Relaxed point defects in CdZnSn2Sb4 (I-4)

Each is one defect in a periodic cell, named by the atoms that it adds and removes. Nearby atoms may have rearranged, and its site needn't be the most stable one. Unless it was free, the lattice is the bulk crystal's, which may come from another functional.

One interstitial P atom (Cd6PSb24Sn12Zn6, charge -2, atomic moments summing to 0.5 μB), loosely relaxed in r2SCAN+rVV10:
49
Lattice="3.1973 -9.5919 -6.3951 3.1973 9.5919 -6.3951 9.5919 -3.1973 6.3951" pbc="T T T"
Sn 9.573 -0.124 -9.578
Zn 6.162 -3.221 -9.547
Sb 7.851 -1.82 -8.046
Sb 4.884 1.768 -7.992
Sb 4.854 -4.74 -7.77
Cd 9.66 -3.3 -6.506
Sn 6.385 -0.03 -6.418
Cd 9.549 3.136 -6.427
Cd 3.176 -3.092 -6.312
Sn 6.44 -6.425 -6.228
Sb 10.986 -1.467 -4.851
Sb 4.706 -8.022 -4.711
Sb 8.153 -4.813 -4.687
Sb 4.687 -1.447 -4.669
Sb 8.042 1.499 -4.75
Sb 4.758 4.937 -4.673
Sb 14.396 -4.639 -4.626
Zn 9.57 0.021 -3.267
Zn 3.232 -6.418 -3.228
Sn 6.42 -3.146 -3.216
Sn 12.692 -2.973 -3.197
Sn 6.423 3.191 -3.164
Zn 9.576 6.353 -3.19
Zn 9.55 -6.38 -3.144
Zn 3.141 0 -3.116
Sb 11.169 -11.244 -1.796
Sb 11.14 1.497 -1.797
Sb 8.034 -7.96 -1.672
Sb 4.765 -4.882 -1.717
Sb 11.16 -4.858 -1.693
Sb 1.605 -1.568 -1.685
Sb 8.096 -1.474 -1.657
Sb 4.687 1.526 -1.616
Sb 8.198 4.768 -1.617
Sn 9.621 -9.653 -0.08
Sn 3.224 -3.208 -0.068
Sn 9.562 -3.265 -0.037
Cd 6.412 0.036 -0.003
Cd 12.754 0.016 0.024
Sn 9.787 3.112 0.133
Sb 11.317 -8.115 1.588
Sb 7.839 -4.748 1.597
Sb 11.256 -1.797 1.633
Sb 4.923 -1.698 1.632
P 11.482 1.691 1.675
Sb 7.825 1.754 1.675
Sn 9.57 -6.446 3.048
Sn 9.753 0.169 3.083
Cd 9.536 -3.181 6.329

One interstitial S atom (Cd6SSb24Sn12Zn6, charge -2), relaxed in r2SCAN+rVV10:
49
Lattice="3.1973 -9.5919 -6.3951 3.1973 9.5919 -6.3951 9.5919 -3.1973 6.3951" pbc="T T T"
Zn 6.585 -3.05 -9.66
Sb 5.03 -4.527 -8.195
Sb 8.044 -1.584 -8.076
Sb 4.891 1.735 -8.062
Sb 13.651 -2.366 -7.306
Sn 6.158 6.329 -6.688
Cd 9.553 2.977 -6.641
Sn 6.472 -6.201 -6.487
Cd 3.321 -3.201 -6.466
Cd 9.699 -3.079 -6.365
Sn 6.432 0.034 -6.427
Sn 12.724 0.015 -6.187
Sb 4.851 -7.807 -4.807
Sb 14.598 -4.754 -4.771
Sb 4.774 -1.531 -4.759
Sb 4.672 4.839 -4.807
Sb 8.215 -4.839 -4.739
Sb 8.076 1.557 -4.729
Sb 10.994 -1.426 -4.513
Sn 6.507 -9.592 -3.324
Zn 3.207 -6.415 -3.285
Zn 9.767 -6.388 -3.261
Zn 3.256 0.052 -3.324
Sn 12.667 3.206 -3.296
Sn 6.477 -3.191 -3.216
Sn 12.833 -3.164 -3.21
Sn 6.403 3.247 -3.162
Zn 9.438 0.049 -3.031
Sb 1.581 -1.456 -1.908
Sb 8.227 -7.988 -1.771
Sb 4.726 -4.905 -1.763
Sb 4.709 1.531 -1.663
Sb 8.148 5.043 -1.715
Sb 11.18 -4.845 -1.642
Sb 11.057 1.58 -1.622
Sb 7.961 -1.481 -1.516
Cd 0.229 0.165 -0.119
Sn 9.651 -3.141 0.003
Cd 12.711 -0.022 -0.032
Cd 6.381 0.174 0.143
Sn 9.592 3.305 0.053
Sb 7.886 -4.898 1.328
Sb 4.647 -1.751 1.282
Sb 11.318 -7.986 1.657
Sb 11.239 -1.595 1.721
Sb 8.138 1.612 1.782
Zn 6.162 -3.44 2.58
S 7.068 -1.402 3.253
Sn 9.55 -0.243 3.688

One interstitial S atom (Cd6SSb24Sn12Zn6), relaxed in r2SCAN+rVV10:
49
Lattice="3.1973 -9.5919 -6.3951 3.1973 9.5919 -6.3951 9.5919 -3.1973 6.3951" pbc="T T T"
Zn 6.361 -3.303 -9.571
Sn 9.699 -0.166 -9.578
Zn 5.925 3.185 -9.494
Sb 7.881 -1.724 -8.082
Sb 4.906 -4.823 -7.997
Sb 4.716 1.587 -7.878
Sn 6.77 -6.325 -6.538
Cd 9.74 -3.016 -6.468
Sn 6.362 6.312 -6.486
Cd 3.293 -3.224 -6.385
Sn 6.451 -0.012 -6.371
S 3.392 -7.511 -5.077
Sb 8.345 -4.745 -4.781
Sb 8.177 1.52 -4.771
Sb 14.444 -4.962 -4.688
Sb 4.776 -1.563 -4.726
Sb 11.224 -1.466 -4.722
Sb 4.711 4.843 -4.737
Sb 5.611 -7.269 -4.166
Sn 6.462 3.18 -3.273
Zn 9.591 -6.453 -3.192
Sn 6.447 -3.3 -3.24
Sn 12.769 -3.265 -3.174
Zn 3.233 -0.034 -3.221
Zn 9.637 -0.017 -3.198
Zn 9.509 6.399 -3.247
Sb 4.646 -5.023 -1.789
Sb 4.876 1.42 -1.753
Sb 11.019 -11.303 -1.702
Sb 8.109 -1.58 -1.7
Sb 11.114 1.548 -1.657
Sb 8.063 4.866 -1.665
Sb 8.118 -7.998 -1.627
Sb 11.132 -4.983 -1.628
Sb 1.682 -1.424 -1.592
Cd 6.401 -6.414 -0.113
Sn 9.612 -3.249 -0.016
Cd 6.479 -0.082 -0.015
Sn 9.545 3.159 0.014
Cd 12.603 6.301 -0.026
Sn 9.732 -9.518 0.059
Cd 12.689 0.035 0.071
Sb 4.874 -1.756 1.54
Sb 7.788 -4.669 1.587
Sb 11.266 -1.723 1.679
Sb 7.907 1.595 1.686
Sb 11.211 -7.83 1.757
Sn 9.475 -6.203 3.224
Sn 9.591 -0.08 3.231

One interstitial Cl atom (Cd6ClSb24Sn12Zn6, charge +1), loosely relaxed in r2SCAN+rVV10:
49
Lattice="3.1973 -9.5919 -6.3951 3.1973 9.5919 -6.3951 9.5919 -3.1973 6.3951" pbc="T T T"
Zn 6.403 -3.289 -9.567
Sn 9.805 -0.202 -9.559
Zn 5.951 3.518 -9.207
Sb 4.854 -4.794 -8.055
Sb 7.899 -1.705 -8.091
Sb 4.731 1.617 -7.972
Sn 6.579 -6.488 -6.627
Cd 3.223 -3.227 -6.436
Cd 9.493 -3.236 -6.386
Sn 6.427 0.014 -6.419
Sn 12.681 0.064 -6.392
Sn 6.287 6.61 -6.241
Sb 5.156 -8.58 -5.313
Sb 4.729 -1.561 -4.806
Sb 11.069 -1.581 -4.773
Sb 8.182 1.504 -4.808
Sb 8.017 -4.951 -4.732
Sb 14.456 -4.96 -4.695
Sb 4.714 4.844 -4.74
Cl 4.856 -6.854 -3.566
Zn 3.242 -0.018 -3.29
Sn 6.523 3.204 -3.315
Zn 9.604 -6.45 -3.248
Sn 6.332 -3.237 -3.203
Sn 12.753 -3.245 -3.228
Zn 9.628 -0.032 -3.222
Zn 9.661 6.268 -3.141
Sb 4.895 1.448 -1.86
Sb 11.003 -11.163 -1.697
Sb 7.998 -7.828 -1.68
Sb 11.105 -4.952 -1.684
Sb 8.088 -1.57 -1.722
Sb 1.648 -1.404 -1.679
Sb 11.108 1.531 -1.681
Sb 8.036 4.888 -1.628
Sb 4.562 -4.652 -1.471
Cd 6.32 -6.287 -0.059
Cd 6.438 -0.055 -0.082
Cd 12.446 6.306 -0.132
Sn 9.604 -3.229 -0.043
Cd 12.717 0.041 0.02
Sn 9.56 3.177 -0.015
Sb 11.234 -8.019 1.626
Sb 7.92 -4.739 1.635
Sb 11.268 -1.699 1.636
Sb 7.887 1.615 1.608
Sb 5.084 -1.768 1.673
Sn 9.585 -0.028 3.145
Sn 9.591 -6.366 3.189

One interstitial Cl atom (Cd16ClSb64Sn32Zn16, charge -1), relaxed in r2SCAN+rVV10:
129
Lattice="12.7891 12.7891 0 -12.7891 12.7891 0 0 12.7891 12.7902" pbc="T T T"
Sn 9.593 9.621 0.005
Sn -3.177 15.94 0.008
Cd 0.006 19.165 -0.001
Sn 3.185 22.357 0.008
Sb -1.512 4.725 1.636
Sb -7.921 11.112 1.641
Sb -1.484 11.089 1.632
Sb 4.882 11.115 1.633
Sb -8.004 17.548 1.604
Sb 4.879 17.507 1.64
Cl -4.823 17.599 1.582
Sb -4.901 20.934 1.649
Sb -1.484 23.92 1.639
Sb -4.897 8.065 1.663
Sb 1.479 8.082 1.657
Sb -4.866 14.333 1.679
Sb -11.316 14.439 1.663
Sb 1.505 14.441 1.67
Sb 7.896 14.453 1.663
Sb -1.434 17.487 1.66
Sb 1.488 20.844 1.668
Zn -6.344 16.05 3.148
Zn -0.004 3.212 3.193
Sn -3.195 6.396 3.195
Sn 3.152 6.405 3.189
Zn -6.4 9.611 3.192
Zn 0.004 9.605 3.203
Zn 6.392 9.628 3.194
Sn -3.179 12.71 3.202
Sn -9.588 12.804 3.197
Sn 3.204 12.776 3.19
Zn 0.036 15.986 3.214
Zn 6.391 15.995 3.193
Sn -3.191 19.182 3.194
Sn 3.193 19.176 3.199
Zn 0.011 22.405 3.202
Sn -3.19 25.571 3.193
Sb -1.516 8.082 4.739
Sb 1.537 11.093 4.747
Sb -7.892 14.507 4.69
Sb -1.53 14.467 4.724
Sb 4.876 14.468 4.733
Sb -11.267 17.494 4.741
Sb 7.929 17.486 4.735
Sb -7.913 20.862 4.72
Sb -1.495 20.897 4.737
Sb 4.875 20.87 4.727
Sb -4.857 23.877 4.74
Sb 1.547 23.892 4.728
Sb -1.523 27.269 4.732
Sb -4.868 11.068 4.765
Sb -4.858 17.51 4.849
Sb 1.544 17.489 4.762
Sn -6.406 12.797 6.371
Sn -0.008 12.776 6.393
Cd -9.569 15.982 6.362
Cd -3.18 15.976 6.419
Cd 3.204 15.969 6.398
Sn -6.412 19.185 6.44
Sn -0.002 19.192 6.388
Sn 6.386 19.165 6.39
Cd -9.577 22.367 6.387
Cd -3.18 22.372 6.385
Cd 3.205 22.384 6.384
Cd 9.598 22.368 6.406
Sn -6.396 25.548 6.388
Sn 0.003 25.564 6.384
Cd -3.195 28.768 6.396
Sn -0.002 31.953 6.398
Sb -4.714 14.308 8.037
Sb 1.686 14.303 8.042
Sb -11.104 20.71 8.037
Sb -4.714 20.731 8.048
Sb 1.691 20.715 8.03
Sb 8.078 20.7 8.033
Sb -1.691 24.042 8.045
Sb 4.699 24.065 8.04
Sb -4.708 27.079 8.021
Sb 1.707 27.107 8.005
Sb -1.69 11.25 8.067
Sb -8.113 17.653 8.072
Sb -1.691 17.664 8.055
Sb 4.685 17.65 8.051
Sb -8.099 24.047 8.062
Sb -1.687 30.434 8.056
Sn 6.402 15.976 9.548
Zn -3.2 12.802 9.578
Sn -6.395 15.989 9.587
Sn -0.002 15.989 9.575
Zn -9.603 19.197 9.596
Zn -3.203 19.203 9.581
Zn 3.18 19.198 9.571
Zn 9.594 19.182 9.566
Sn -6.395 22.388 9.598
Sn 0.005 22.383 9.587
Sn 6.399 22.398 9.563
Zn -9.579 25.6 9.606
Zn -3.182 25.579 9.571
Zn 3.194 25.596 9.575
Sn 0.016 28.752 9.576
Sn -0.009 35.146 9.609
Sb -4.704 30.429 11.047
Sb -1.665 14.294 11.119
Sb -4.718 17.68 11.127
Sb 1.659 17.679 11.109
Sb -8.062 20.687 11.134
Sb -1.665 20.688 11.124
Sb 4.702 20.723 11.081
Sb -11.107 24.059 11.123
Sb -4.712 24.076 11.119
Sb 1.676 24.084 11.122
Sb 8.071 24.085 11.114
Sb -8.053 27.101 11.145
Sb -1.641 27.054 11.098
Sb 4.729 27.082 11.128
Sb 1.674 30.457 11.122
Sb -1.688 33.463 11.15
Cd 6.388 19.232 12.705
Cd 0.005 12.785 12.767
Sn 3.138 15.972 12.782
Cd -6.395 19.181 12.788
Cd 0.003 19.186 12.78
Sn -3.198 22.367 12.782
Sn 3.185 22.375 12.777
Cd -6.398 25.546 12.779
Cd 0.002 25.576 12.78
Cd 6.397 25.576 12.781
Sn 3.19 28.757 12.787
Sn 9.589 28.76 12.783

One interstitial Cl atom (Cd16ClSb64Sn32Zn16, atomic moments summing to 0.5 μB), relaxed in r2SCAN+rVV10:
129
Lattice="12.7891 12.7891 0 -12.7891 12.7891 0 0 12.7891 12.7902" pbc="T T T"
Sn -3.219 3.233 0.015
Cd -6.395 6.427 0.012
Cd 6.342 6.384 0.031
Sn -9.5 9.586 0.016
Sn 3.208 9.587 0.007
Sn -3.18 15.988 0.005
Sn -3.236 22.332 0.012
Sb -10.73 13.697 0.865
Sb -1.464 4.754 1.612
Sb -7.642 10.941 1.616
Sb 4.904 11.125 1.647
Sb -1.492 11.153 1.641
Sb -1.481 17.517 1.647
Sb 1.555 20.853 1.646
Sb -4.801 8.027 1.656
Sb 1.512 8.084 1.689
Sb -4.888 14.472 1.661
Sb 1.532 14.473 1.667
Sb 7.895 14.471 1.668
Sb -7.957 17.501 1.657
Sb 4.912 17.52 1.652
Sb -4.922 20.827 1.686
Sb -1.572 23.829 1.717
Cl -10.891 15.581 2.819
Sn -9.38 12.564 3.101
Sn -3.118 6.398 3.203
Zn 6.385 9.602 3.209
Zn 0.018 9.654 3.195
Sn -3.178 12.819 3.198
Sn 3.229 12.805 3.202
Sn 9.562 12.786 3.214
Zn -6.413 16.002 3.181
Zn 0.039 16.018 3.202
Zn 6.42 16.02 3.215
Sn -3.188 19.17 3.193
Sn 3.241 19.198 3.206
Zn 0.06 22.362 3.205
Zn -6.216 9.514 3.264
Sn -9.658 19.153 3.255
Zn 12.574 16.28 3.497
Sb -1.546 8.19 4.748
Sb 1.562 11.116 4.749
Sb -7.985 14.491 4.678
Sb -1.49 14.504 4.734
Sb 4.901 14.496 4.748
Sb -4.863 17.476 4.729
Sb 1.573 17.503 4.748
Sb 7.972 17.515 4.733
Sb -7.925 20.854 4.727
Sb -1.506 20.868 4.721
Sb 4.921 20.889 4.745
Sb 1.592 23.871 4.704
Sb -4.838 11.155 4.779
Sb -4.873 23.876 4.759
Sb -1.528 27.223 4.751
Sb -11.388 17.719 5.016
Sn -6.439 12.845 6.361
Sn 0.012 12.792 6.398
Cd -3.177 15.996 6.385
Cd 3.233 16.001 6.412
Cd 9.67 16.04 6.365
Sn -6.383 19.172 6.383
Sn 0.016 19.179 6.385
Sn 6.436 19.193 6.393
Cd -9.571 22.369 6.389
Cd -3.165 22.383 6.381
Cd 3.233 22.394 6.395
Cd 9.582 22.437 6.445
Sn -6.365 25.594 6.413
Sn 0.065 25.562 6.368
Cd 3.147 28.787 6.366
Sn -0.073 6.66 6.589
Sb -4.733 14.349 8.012
Sb 1.722 14.311 8.04
Sb -8.092 17.648 8.025
Sb -4.682 20.708 8.022
Sb 1.722 20.71 8.018
Sb -8.055 24.037 8.049
Sb -1.641 24.042 8.03
Sb -4.59 27.112 7.983
Sb -1.667 11.29 8.09
Sb -1.683 17.667 8.051
Sb 4.764 17.662 8.052
Sb 8.101 20.728 8.065
Sb 4.712 24.077 8.055
Sb 1.697 27.114 8.055
Sb -1.7 30.5 8.095
Sb -11.091 20.867 8.187
Zn -3.252 12.812 9.533
Sn -6.225 28.827 9.504
Sn -6.387 16.021 9.589
Sn 0.048 16.015 9.559
Zn -9.573 19.201 9.561
Zn -3.18 19.213 9.593
Zn 3.244 19.218 9.564
Sn -6.344 22.387 9.585
Sn 0.045 22.379 9.578
Sn 6.41 22.412 9.592
Zn -9.518 25.604 9.576
Zn -3.124 25.599 9.567
Zn 3.213 25.602 9.601
Sn 0.02 28.813 9.591
Zn -3.187 32.022 9.643
Sn -12.736 22.558 9.755
Sb -1.766 14.399 11.029
Sb -7.842 27.086 10.961
Sb -4.723 17.722 11.136
Sb 1.732 17.688 11.093
Sb -8.032 20.688 11.1
Sb -1.614 20.679 11.122
Sb 4.747 20.71 11.129
Sb -4.644 24.07 11.105
Sb 1.694 24.08 11.136
Sb 8.087 24.087 11.142
Sb -1.635 27.108 11.133
Sb 4.749 27.103 11.13
Sb 1.703 30.492 11.132
Sb -1.628 33.524 11.141
Sb -4.697 30.516 11.177
Sb -10.998 24.279 11.334
Sn -9.402 28.738 12.567
Cd 0.086 19.202 12.772
Sn -3.14 22.369 12.778
Cd -6.337 25.572 12.759
Cd 0.033 25.603 12.788
Cd 6.401 25.59 12.784
Cd 12.376 25.58 12.764
Sn 3.22 28.783 12.788
Cd 0.015 31.987 12.786

One interstitial N atom (Cd6NSb24Sn12Zn6, charge -3), loosely relaxed in r2SCAN+rVV10:
49
Lattice="3.1973 -9.5919 -6.3951 3.1973 9.5919 -6.3951 9.5919 -3.1973 6.3951" pbc="T T T"
Zn 5.969 -3.555 -9.965
Sn 9.53 -0.128 -9.549
Zn 6.331 3.123 -9.546
Sb 7.72 -1.929 -8.236
Sb 4.743 1.801 -7.869
Sb 4.903 -4.706 -7.806
Cd 9.632 -3.276 -6.66
Sn 6.392 -0.064 -6.513
Cd 9.551 3.166 -6.382
Cd 3.179 -3.146 -6.295
Sn 6.463 -6.407 -6.246
Sb 11.009 -1.565 -4.871
Sb 8.04 1.447 -4.778
Sb 4.711 -7.965 -4.696
Sb 8.172 -4.78 -4.712
Sb 14.501 -4.563 -4.698
Sb 4.716 -1.464 -4.692
Sb 4.932 4.841 -4.664
Zn 9.609 -0.022 -3.305
Sn 6.414 -3.165 -3.213
Sn 12.743 -3.037 -3.182
Zn 9.516 -6.383 -3.128
Zn 3.162 -0.047 -3.099
Sn 6.582 3.209 -3.111
Zn 9.588 6.411 -3.047
Sb 11.239 -11.055 -1.896
Sb 11.147 1.467 -1.792
Sb 4.73 -4.886 -1.697
Sb 11.151 -4.889 -1.67
Sb 8.098 -1.485 -1.658
Sb 4.705 1.569 -1.672
Sb 7.997 -7.962 -1.642
Sb 1.613 -1.565 -1.601
Sb 8.334 4.703 -1.492
Cd 12.717 -12.599 -0.148
Sn 9.614 -9.672 -0.085
Sn 9.568 -3.258 -0.018
Sn 3.267 -3.192 0.005
Cd 6.368 0.03 -0.041
Cd 12.568 0.253 0.304
Sn 9.982 2.917 0.369
Sb 11.267 -8.119 1.625
Sb 7.744 1.776 1.626
Sb 7.837 -4.713 1.655
Sb 11.259 -1.825 1.681
Sb 4.944 -1.669 1.68
N 11.209 1.687 1.653
Sn 9.93 0.429 2.837
Sn 9.578 -6.416 3.111

One interstitial N atom (Cd6NSb24Sn12Zn6, charge -1), loosely relaxed in r2SCAN+rVV10:
49
Lattice="3.1973 -9.5919 -6.3951 3.1973 9.5919 -6.3951 9.5919 -3.1973 6.3951" pbc="T T T"
Cd 6.354 0.3 -12.515
Zn 5.821 2.753 -9.716
Zn 6.378 -3.217 -9.641
Sb 4.923 -4.758 -8.08
Sb 7.896 -1.672 -8.124
Sb 4.615 1.555 -7.819
Sn 6.677 -6.352 -6.574
Cd 9.692 -3.006 -6.469
Cd 3.28 -3.262 -6.384
Sn 6.423 -0.026 -6.371
Sb 8.299 -4.785 -4.827
Sb 8.169 1.522 -4.793
Sb 4.753 4.903 -4.767
N 3.55 -7.686 -4.741
Sb 14.468 -4.855 -4.744
Sb 4.765 -1.595 -4.709
Sb 11.223 -1.473 -4.728
Sb 5.433 -7.289 -4.234
Sn 6.537 -9.723 -3.269
Sn 6.459 3.195 -3.294
Zn 9.558 -6.465 -3.219
Sn 6.432 -3.36 -3.231
Zn 3.184 -0.095 -3.184
Zn 9.631 -0.021 -3.212
Sn 12.717 -3.31 -3.149
Sb 4.589 -5.122 -1.894
Sb 4.85 1.438 -1.789
Sb 8.093 -1.59 -1.718
Sb 11.104 1.572 -1.671
Sb 8.051 4.9 -1.677
Sb 11.112 -11.259 -1.63
Sb 8.095 -7.989 -1.635
Sb 11.078 -5.022 -1.606
Sb 1.629 -1.346 -1.444
Cd 6.383 -6.359 -0.128
Sn 3.244 -3.267 -0.146
Sn 9.599 -3.235 -0.008
Cd 6.462 -0.057 -0.048
Sn 9.564 3.22 -0.002
Sn 9.721 -9.482 0.055
Cd 12.658 0.106 0.108
Sb 7.841 -4.704 1.631
Sb 4.967 -1.795 1.559
Sb 7.914 1.63 1.643
Sb 11.275 -1.719 1.686
Sb 11.301 -7.945 1.806
Zn 6.418 -3.186 3.217
Sn 9.591 -0.041 3.2
Sn 9.581 -6.223 3.259

One interstitial N atom (Cd6NSb24Sn12Zn6, charge -2, atomic moments summing to 0.6 μB), loosely relaxed in r2SCAN+rVV10:
49
Lattice="3.1973 -9.5919 -6.3951 3.1973 9.5919 -6.3951 9.5919 -3.1973 6.3951" pbc="T T T"
Zn 5.96 -3.631 -9.995
Zn 6.336 3.159 -9.553
Sn 9.539 -0.111 -9.531
Sb 7.694 -1.88 -8.236
Sb 4.738 1.812 -7.897
Sb 4.888 -4.709 -7.827
Cd 9.581 -3.244 -6.631
Sn 6.382 -0.035 -6.478
Cd 9.565 3.183 -6.382
Sn 6.438 -6.412 -6.254
Cd 3.187 -3.138 -6.306
Sb 11.021 -1.561 -4.862
Sb 8.052 1.476 -4.766
Sb 4.7 -7.973 -4.679
Sb 8.159 -4.799 -4.714
Sb 14.506 -4.61 -4.669
Sb 4.723 -1.478 -4.686
Sb 4.923 4.844 -4.693
Zn 9.601 -0.033 -3.303
Sn 6.425 -3.17 -3.202
Sn 12.726 -3.057 -3.168
Zn 9.518 -6.378 -3.122
Zn 3.19 -0.051 -3.097
Sn 6.549 3.199 -3.103
Zn 9.608 6.385 -3.052
Sb 11.245 -11.089 -1.874
Sb 11.127 1.514 -1.826
Sb 4.733 -4.88 -1.687
Sb 11.137 -4.886 -1.656
Sb 8.011 -7.956 -1.629
Sb 1.62 -1.546 -1.604
Sb 8.09 -1.468 -1.648
Sb 4.708 1.552 -1.642
Sb 8.278 4.733 -1.499
Cd 12.72 -12.631 -0.117
Sn 9.624 -9.674 -0.084
Sn 3.277 -3.168 0
Sn 9.571 -3.231 -0.019
Cd 6.382 0.032 -0.003
Cd 12.579 0.237 0.225
Sn 9.952 2.945 0.324
Sb 11.279 -8.112 1.612
N 11.201 1.627 1.566
Sb 7.86 -4.708 1.654
Sb 11.3 -1.826 1.672
Sb 4.947 -1.674 1.709
Sb 7.779 1.77 1.664
Sn 9.932 0.369 2.843
Sn 9.611 -6.397 3.099

One interstitial N atom (Cd6NSb24Sn12Zn6, atomic moments summing to 0.5 μB), loosely relaxed in r2SCAN+rVV10:
49
Lattice="3.1973 -9.5919 -6.3951 3.1973 9.5919 -6.3951 9.5919 -3.1973 6.3951" pbc="T T T"
Zn 6.443 -3.169 -9.641
Sn 9.685 -0.19 -9.46
Sb 5.18 1.777 -8.307
Sb 4.82 -4.565 -8.104
Sb 7.97 -1.852 -7.933
Cd 3.32 3.057 -6.564
Sn 6.393 -0.029 -6.462
Sn 12.809 -0.069 -6.407
Sn 6.355 6.303 -6.358
Sn 6.183 -6.186 -6.272
Cd 9.627 -3.366 -6.28
Cd 9.581 3.099 -6.344
N 4.658 -6.774 -5.037
Sb 14.35 -4.996 -4.761
Sb 11.104 -1.561 -4.751
Sb 4.632 4.763 -4.752
Sb 4.721 -1.511 -4.727
Sb 7.997 1.493 -4.692
Sb 8.065 -4.914 -4.594
Sb 4.293 -8.65 -4.393
Zn 3.677 -5.76 -3.727
Sn 12.866 -3.132 -3.203
Zn 3.244 0.048 -3.191
Zn 9.634 0.02 -3.241
Sn 12.75 3.224 -3.194
Zn 9.62 6.325 -3.162
Zn 9.644 -6.422 -3.113
Sn 6.475 -3.096 -3.136
Sn 6.296 3.15 -3.111
Sb 11.158 -11.299 -1.687
Sb 11.12 -4.766 -1.667
Sb 1.75 -1.573 -1.698
Sb 11.154 1.465 -1.656
Sb 8.089 -7.951 -1.609
Sb 4.832 -4.837 -1.614
Sb 8.085 -1.373 -1.605
Sb 8.066 4.812 -1.636
Sb 4.542 1.564 -1.468
Cd 12.608 6.071 -0.197
Cd 12.739 -6.295 -0.024
Sn 9.556 -3.144 0.012
Cd 6.264 -0.033 0.035
Sn 9.497 3.039 0.002
Sb 11.173 -7.96 1.577
Sb 7.877 -4.736 1.638
Sb 11.33 -1.669 1.621
Sb 4.897 -1.813 1.685
Sb 7.822 1.567 1.708
Sn 9.65 0.005 3.188

One interstitial N atom (Cd16NSb64Sn32Zn16, charge +1), relaxed in r2SCAN+rVV10:
129
Lattice="12.7891 12.7891 0 -12.7891 12.7891 0 0 12.7891 12.7902" pbc="T T T"
Sn 3.217 9.59 0.008
Sn -3.241 9.666 0.003
Cd -6.474 12.823 0.046
Cd 0.025 12.792 0.011
Sn -3.191 15.945 0.026
Sn 3.21 15.97 0.002
Cd -6.421 19.073 0.033
Cd 0 19.13 0.009
Sn 3.194 22.344 0.046
Sn 2.952 3.355 0.167
N 1.365 2.848 1.38
Sb -1.672 4.955 1.531
Sb -4.96 8.144 1.647
Sb 4.893 11.148 1.648
Sb 4.898 17.522 1.633
Sb 1.518 8.095 1.687
Sb -7.944 11.119 1.701
Sb -1.519 11.152 1.656
Sb 7.916 14.438 1.656
Sb -4.911 14.452 1.691
Sb 1.502 14.475 1.676
Sb -7.943 17.498 1.746
Sb -1.519 17.496 1.675
Sb -4.977 20.765 1.722
Sb 1.5 20.799 1.68
Sb -1.613 23.687 1.664
Sb 0.936 26.619 2.131
Zn 0.433 3.998 2.636
Sn -3.263 6.53 3.217
Zn 0.011 9.654 3.19
Zn 6.45 9.689 3.194
Sn -3.198 12.805 3.229
Sn 3.206 12.813 3.203
Zn -6.385 15.984 3.247
Zn 0.007 16.004 3.223
Zn 6.39 15.982 3.158
Sn -3.212 19.15 3.234
Sn 3.218 19.161 3.221
Zn 0.028 22.319 3.24
Zn 6.381 22.426 3.247
Sn -3.101 25.595 3.151
Sn -9.482 19.335 3.251
Sn 3.192 25.429 3.43
Sb -1.101 27.313 4.353
Sb -1.511 8.142 4.744
Sb 4.889 14.493 4.741
Sb 7.97 17.457 4.674
Sb -4.784 23.949 4.734
Sb -4.845 11.096 4.776
Sb 1.535 11.129 4.751
Sb -7.887 14.442 4.787
Sb -1.527 14.502 4.765
Sb -4.88 17.48 4.8
Sb 1.548 17.479 4.766
Sb -11.124 17.599 4.756
Sb -1.53 20.84 4.768
Sb 4.935 20.809 4.759
Sb -7.846 21.02 4.805
Sb 1.558 23.672 4.899
Cd 9.681 16.004 6.321
Sn 0.036 25.547 6.336
Sn 0.004 6.413 6.375
Cd 3.185 9.664 6.448
Sn -0.012 12.795 6.414
Cd -3.201 15.982 6.444
Cd 3.216 15.98 6.412
Sn 6.445 19.092 6.418
Sn -6.394 19.216 6.415
Sn 0.005 19.153 6.422
Cd -3.182 22.389 6.401
Cd 9.601 22.387 6.443
Sn -6.379 25.581 6.396
Cd 3.233 28.749 6.419
Cd 3.31 22.232 6.515
Sn 6.42 25.546 6.454
Sb -11.11 20.732 8.045
Sb 8.109 20.67 8.05
Sb -1.713 24.114 8.03
Sb -4.698 27.15 8.023
Sb 1.71 27.069 8.026
Sb -1.634 30.402 8.038
Sb -1.7 11.283 8.096
Sb -4.7 14.313 8.095
Sb 1.677 14.336 8.059
Sb 4.696 17.649 8.094
Sb -8.101 17.688 8.06
Sb -1.712 17.67 8.089
Sb 1.666 20.677 8.102
Sb -4.711 20.753 8.06
Sb 4.728 24.019 8.106
Sb -8.097 24.121 8.103
Zn 3.191 12.882 9.64
Sn -6.396 16.022 9.589
Sn 0.024 16.039 9.608
Zn -9.6 19.225 9.595
Zn 3.244 19.228 9.626
Zn -3.184 19.257 9.597
Sn 6.433 22.347 9.615
Sn -6.403 22.427 9.609
Sn 0.016 22.465 9.555
Zn -3.216 25.63 9.588
Zn 3.228 25.592 9.606
Zn 9.608 25.608 9.644
Sn 0.047 28.74 9.6
Zn -3.191 31.917 9.576
Sn -0.014 35.17 9.616
Sn -6.446 28.755 9.668
Sb -4.716 17.717 11.11
Sb 1.642 17.796 11.118
Sb -8.062 20.709 11.133
Sb -1.695 20.829 11.096
Sb -11.072 24.051 11.144
Sb 1.703 24.091 11.145
Sb -4.772 24.16 11.147
Sb -1.652 27.074 11.14
Sb 4.758 27.095 11.132
Sb 1.697 30.46 11.13
Sb -1.655 33.414 11.126
Sb -1.645 14.35 11.153
Sb 4.772 20.676 11.183
Sb 8.101 24.034 11.151
Sb -4.707 30.431 11.155
Sb -8.219 27.159 11.311
Cd -0.03 19.34 12.721
Cd 12.527 25.278 12.65
Cd -6.393 19.201 12.777
Cd 6.418 25.566 12.767
Sn 9.552 28.787 12.774
Sn -3.3 34.994 12.781
